Relaxed crystal structures

Na10SrSn12 (I-43m), relaxed in r2SCAN+rVV10:
{"group": "I-43m", "cell": {"a": 11.192}, "sites": [["Na", "8c", 0.1942, 0.1942, 0.1942], ["Na", "12d", 0.25, 0.5, 0], ["Sr", "2a", 0, 0, 0], ["Sn", "24g", 0.0918, 0.0918, 0.7194]]}

Na10CaSn12 (I-43m), relaxed in r2SCAN+rVV10:
{"group": "I-43m", "cell": {"a": 11.145}, "sites": [["Na", "8c", 0.1937, 0.1937, 0.1937], ["Na", "12d", 0.25, 0.5, 0], ["Ca", "2a", 0, 0, 0], ["Sn", "24g", 0.0912, 0.0912, 0.7205]]}

Rb2Sn2O3 (Pnma), relaxed in r2SCAN+rVV10:
{"group": "Pnma", "cell": {"a": 13.174, "b": 5.989, "c": 8.662}, "sites": [["Rb", "4c", 0.0969, 0.25, 0.1576], ["Rb", "4c", 0.3553, 0.25, 0.9523], ["Sn", "4c", 0.1239, 0.25, 0.6986], ["Sn", "4c", 0.3058, 0.25, 0.4041], ["O", "4c", 0.1545, 0.25, 0.468], ["O", "8d", 0.2235, 0.503, 0.7452]]}
